Relaxed structures: Fd-3m LiGa(110) on P21/c Sr2B2O5(001)

3 cells of LiGa(110) on 2 of Sr2B2O5(001), with [1-1-2] along [100]; the film is strained by +2.7% and +0.4% in the plane and −0.4% along its normal. The learned potential PET-MAD placed the film on the substrate, for up to three pairs of terminations. DFT then relaxed up to 6 Å on each side of the interface, with the rest of the substrate held and the rest of the film rigid, and the same atoms of each slab alone.

The interface (32 B, 36 Ga, 36 Li, 80 O and 32 Sr atoms), relaxed in r2SCAN+rVV10:
216
Lattice="0 7.7226 0 -10.6707 0 0 0 0 50.4" pbc="T T F"
O -6.015 6.994 7.418
O -0.68 6.994 7.418
Sr -7.571 1.355 7.682
Sr -2.236 1.355 7.682
O -9.163 3.147 7.702
O -3.828 3.147 7.702
O -6.235 3.324 7.876
O -0.899 3.324 7.876
Sr -7.756 5.225 7.933
Sr -2.421 5.225 7.933
B -10.313 3.571 8.265
B -4.978 3.571 8.265
B -10.531 7.442 8.388
B -5.195 7.442 8.388
O -9.176 7.328 8.509
O -3.84 7.328 8.509
O -5.945 0.465 9.395
O -0.61 0.465 9.395
O -10.067 4.434 9.417
O -4.731 4.434 9.417
O -6.892 5.241 10.25
O -1.557 5.241 10.25
B -5.539 5.141 10.368
B -0.204 5.141 10.368
B -5.726 1.266 10.539
B -0.39 1.266 10.539
Sr -8.262 7.31 10.963
Sr -2.927 7.31 10.963
O -9.854 1.459 11.109
O -4.519 1.459 11.109
O -6.878 1.725 11.101
O -1.542 1.725 11.101
Sr -8.479 3.531 11.303
Sr -3.144 3.531 11.303
O -10.134 5.647 11.395
O -4.799 5.647 11.395
O -7.495 7.284 13.32
O -2.16 7.284 13.32
Sr -5.817 1.72 13.411
Sr -0.482 1.72 13.411
O -9.539 3.505 13.643
O -4.203 3.505 13.643
O -7.184 3.795 13.566
O -1.849 3.795 13.566
Sr -5.576 5.646 13.747
Sr -0.241 5.646 13.747
B -8.374 3.959 14.183
B -3.039 3.959 14.183
B -8.251 0.102 14.315
B -2.915 0.102 14.315
O -9.598 0.01 14.453
O -4.263 0.01 14.453
O -7.451 0.867 15.238
O -2.116 0.867 15.238
O -8.555 4.722 15.369
O -3.22 4.722 15.369
O -6.408 5.579 16.154
O -1.073 5.579 16.154
B -7.755 5.487 16.292
B -2.42 5.487 16.292
B -7.631 1.631 16.424
B -2.296 1.631 16.424
Sr -10.429 7.666 16.86
Sr -5.094 7.666 16.86
O -8.822 1.794 17.041
O -3.486 1.794 17.041
O -6.467 2.085 16.964
O -1.132 2.085 16.964
Sr -10.189 3.87 17.196
Sr -4.854 3.87 17.196
O -8.511 6.029 17.287
O -3.176 6.029 17.287
O -5.843 7.639 19.221
O -0.508 7.639 19.221
Sr -7.521 2.075 19.313
Sr -2.186 2.075 19.313
O -9.135 3.86 19.545
O -3.8 3.86 19.545
O -6.154 4.151 19.468
O -0.819 4.151 19.468
Sr -7.762 6.001 19.648
Sr -2.426 6.001 19.648
B -10.299 4.314 20.084
B -4.964 4.314 20.084
B -10.423 0.458 20.217
B -5.088 0.458 20.217
O -9.076 0.366 20.355
O -3.74 0.366 20.355
O -5.887 1.223 21.139
O -0.552 1.223 21.139
O -10.119 5.078 21.271
O -4.783 5.078 21.271
O -6.93 5.935 22.055
O -1.595 5.935 22.055
B -5.583 5.843 22.193
B -0.248 5.843 22.193
B -5.707 1.986 22.325
B -0.371 1.986 22.325
Sr -8.244 0.299 22.761
Sr -2.909 0.299 22.761
O -9.852 2.15 22.942
O -4.517 2.15 22.942
O -6.871 2.441 22.865
O -1.536 2.441 22.865
Sr -8.485 4.225 23.097
Sr -3.149 4.225 23.097
O -10.163 6.384 23.189
O -4.827 6.384 23.189
O -2.179 0.161 25.061
O -7.473 0.26 25.099
Sr -5.809 2.409 25.203
Sr -0.415 2.447 25.229
O -4.202 4.207 25.403
O -9.522 4.282 25.419
O -1.841 4.47 25.363
Sr -5.586 6.332 25.531
O -7.17 4.458 25.574
Sr -0.244 6.353 25.568
B -2.924 0.739 26.031
B -3.039 4.661 25.951
B -8.207 0.769 26.13
B -8.403 4.692 26.069
O -4.269 0.671 26.193
O -9.554 0.682 26.274
O -2.111 1.523 26.914
O -7.378 1.47 27.079
O -3.237 5.453 27.106
O -8.659 5.514 27.223
B -2.376 2.397 27.984
B -2.463 6.229 28.045
O -6.501 6.342 27.958
O -1.113 6.34 27.956
B -7.832 6.236 28.136
B -7.726 2.369 28.153
O -8.994 2.722 28.344
O -3.606 2.617 28.496
Sr -5.139 0.678 28.579
O -1.258 2.9 28.57
Sr -10.492 0.802 28.664
O -6.635 2.728 28.903
Sr -4.98 4.614 28.861
O -3.277 6.776 28.98
Sr -10.3 4.603 29.078
O -8.567 6.763 29.189
Li -2.467 2.942 30.067
Li -6.849 2.489 30.753
Li -2.855 6.94 30.756
Ga -7.987 7.361 31.088
Ga -9.31 1.787 31.839
Ga -5.552 6.909 31.894
Ga -1.284 1.575 31.971
Ga -4.848 4.274 32.007
Ga -2.158 4.571 32.001
Li -4.017 1.669 32.117
Li -7.648 4.755 32.131
Li -0.139 6.833 32.225
Li -10.466 3.876 32.7
Li -7.643 0.312 33.72
Li -3.822 5.659 33.991
Ga -2.224 0.321 34.119
Ga -8.347 2.944 34.138
Ga -5.659 3.004 34.147
Li -2.61 3.019 34.12
Ga -4.93 0.377 34.221
Li -10.386 1.064 34.193
Ga -9.246 5.658 34.236
Ga -1.258 5.499 34.289
Li -6.457 5.606 34.266
Li -10.299 4.072 36.117
Li -6.633 1.66 36.233
Li -3.93 1.754 36.294
Ga -8.327 6.89 36.33
Li -3.046 6.852 36.34
Li -0.304 6.858 36.321
Ga -9.257 1.684 36.427
Ga -1.285 1.683 36.352
Li -7.543 4.269 36.354
Ga -4.833 4.285 36.355
Ga -2.209 4.278 36.435
Ga -5.712 6.856 36.427
Li -7.502 0.39 38.548
Ga -4.833 0.388 38.548
Ga -2.16 0.415 38.547
Ga -8.39 2.962 38.548
Ga -5.717 2.989 38.547
Li -0.389 2.964 38.548
Li -3.946 5.539 38.548
Ga -1.276 5.537 38.548
Ga -9.274 5.563 38.547
Li -10.161 0.414 38.551
Li -3.047 2.988 38.551
Li -6.604 5.562 38.551
Li -6.626 1.667 40.679
Li -3.921 1.717 40.679
Li -10.183 4.241 40.679
Li -7.478 4.291 40.679
Li -3.069 6.815 40.679
Li -0.364 6.865 40.679
Ga -9.292 1.671 40.77
Ga -1.259 1.708 40.765
Ga -2.179 4.245 40.77
Ga -4.816 4.282 40.765
Ga -5.735 6.82 40.77
Ga -8.373 6.857 40.765
Ga -2.209 0.328 42.86
Ga -4.776 0.481 42.861
Ga -5.766 2.902 42.86
Ga -8.333 3.055 42.861
Ga -9.323 5.476 42.86
Ga -1.219 5.63 42.861
Li -10.248 0.282 43.106
Li -7.414 0.527 43.09
Li -3.135 2.857 43.106
Li -0.301 3.102 43.09
Li -6.691 5.431 43.106
Li -3.857 5.676 43.09

The strained slab of Fd-3m LiGa(110) alone (36 Ga and 36 Li atoms), relaxed in r2SCAN+rVV10:
72
Lattice="0 7.7226 0 -10.6707 0 0 0 0 25.92" pbc="T T F"
Li -3.033 2.897 6.495
Li -0.275 6.98 7.946
Li -6.394 1.621 8.011
Li -7.387 4.373 8.04
Li -10.199 4.171 8.104
Li -3.15 7.019 8.084
Ga -1.188 1.774 8.19
Ga -4.751 4.304 8.157
Ga -9.246 1.668 8.325
Ga -8.319 6.916 8.341
Ga -5.79 6.679 8.422
Ga -2.134 4.385 8.46
Li -3.604 2.17 9.094
Ga -8.374 3.038 10.439
Ga -4.79 0.302 10.465
Li -10.16 0.422 10.471
Li -7.437 0.499 10.483
Ga -2.092 0.485 10.484
Ga -5.711 3.027 10.485
Li -0.644 3.031 10.469
Li -3.819 5.271 10.452
Ga -9.259 5.59 10.459
Ga -1.196 5.69 10.466
Li -6.63 5.531 10.584
Li -3.754 1.934 12.302
Ga -9.221 1.735 12.649
Li -10.165 4.28 12.631
Ga -2.146 4.312 12.631
Li -3.049 6.907 12.62
Li -6.502 1.708 12.685
Ga -1.198 1.71 12.696
Li -7.476 4.253 12.681
Ga -4.825 4.307 12.688
Ga -8.342 6.858 12.659
Ga -5.691 6.866 12.692
Li -0.338 6.873 12.674
Li -7.463 0.432 14.843
Ga -4.793 0.429 14.843
Li -10.121 0.455 14.846
Ga -2.12 0.456 14.842
Ga -8.35 3.004 14.843
Ga -5.677 3.03 14.842
Li -3.007 3.029 14.846
Li -0.349 3.006 14.843
Ga -9.234 5.604 14.842
Li -6.564 5.603 14.846
Li -3.906 5.58 14.843
Ga -1.236 5.578 14.843
Li -6.586 1.708 16.974
Li -3.881 1.758 16.975
Li -10.143 4.282 16.974
Li -7.438 4.332 16.975
Li -3.029 6.857 16.974
Li -0.324 6.907 16.975
Ga -9.252 1.713 17.065
Ga -1.219 1.75 17.06
Ga -4.776 4.324 17.06
Ga -2.139 4.287 17.065
Ga -8.333 6.898 17.06
Ga -5.696 6.861 17.065
Ga -2.169 0.369 19.155
Ga -4.736 0.523 19.157
Ga -5.726 2.943 19.155
Ga -8.293 3.097 19.157
Ga -9.283 5.517 19.155
Ga -1.179 5.671 19.157
Li -10.209 0.324 19.401
Li -7.375 0.569 19.385
Li -3.095 2.898 19.401
Li -0.261 3.143 19.385
Li -6.652 5.472 19.401
Li -3.818 5.717 19.385
